Tetragonal Hf2Au3 from first principles

The starting structure is a guess, made by putting other elements into a structure that a learned potential had relaxed, and scaling its cell.

Method
The geometry is from r2SCAN (our DFT code, 500 eV cutoff) under symmetry constraints. Single-point runs followed with the hybrid HSE06 (our DFT code). Values from PBEsol (our DFT code) and the machine-learned potential PET-OMat-S follow a separate relaxation.

Computing times, on virtual CPUs of a shared AMD EPYC server
Method | k-points | One run
r2SCAN (our DFT code) | 10×10×2 | 87 s on 1 CPU
r2SCAN (VASP) | 10×10×2 | not given
PBEsol (our DFT code) | 10×10×2 | 67 s on 1 CPU
TM (VASP) | 10×10×2 | not given
r2SCAN+SOC (our DFT code) | 10×10×2 | 58 s on 4 CPUs
HSE06 (our DFT code) | 10×10×2 | 76 s on 8 CPUs
PET-OMat-S | n/a | under 1 s on 1 CPU
One run is the wall time to compute the 10-atom cell from scratch, at fixed geometry with those k-points, plus any analysis of its bands, orbitals and charges, which differs between methods.

HSE06 tends to make a metal's bands too wide and its moments too large, so a GGA is often nearer to measurement. The density of states is a broadened average over interpolated bands, and can be 20% or more from the value at the Fermi level itself.

Properties
Property | r2SCAN | HSE06 | PBEsol | PET-OMat-S
Formation energy (eV/atom) | −0.607 | n/a | −0.607 | −0.598
Volume per atom (Å³) | 18.72 | n/a | 18.32 | 19.01
Bulk modulus (GPa) | n/a | n/a | 169 | 147
Density of states at E_F (states/eV per atom) | 0.30 | 0.22 | 0.36 | n/a
Shear modulus (GPa) | n/a | n/a | 64 | 57
Highest phonon at Γ (cm⁻¹) | n/a | n/a | 167 | 157

It has no band gap in r2SCAN. It has none in HSE06 either.

Stability
At 0 K, PBEsol finds no imaginary vibration at the zone centre.

Structure
The crystal is tetragonal (P4/nmm). Its primitive cell in extended XYZ format, in Å:
10
Lattice="3.5263 0 0 0 3.5263 0 0 0 15.0511" pbc="T T T"
Hf 1.763 0 0.927
Hf 0 1.763 14.125
Hf 1.763 0 9.737
Hf 0 1.763 5.314
Au 1.763 0 3.895
Au 0 1.763 11.156
Au 1.763 0 6.804
Au 0 1.763 8.247
Au 1.763 0 12.692
Au 0 1.763 2.359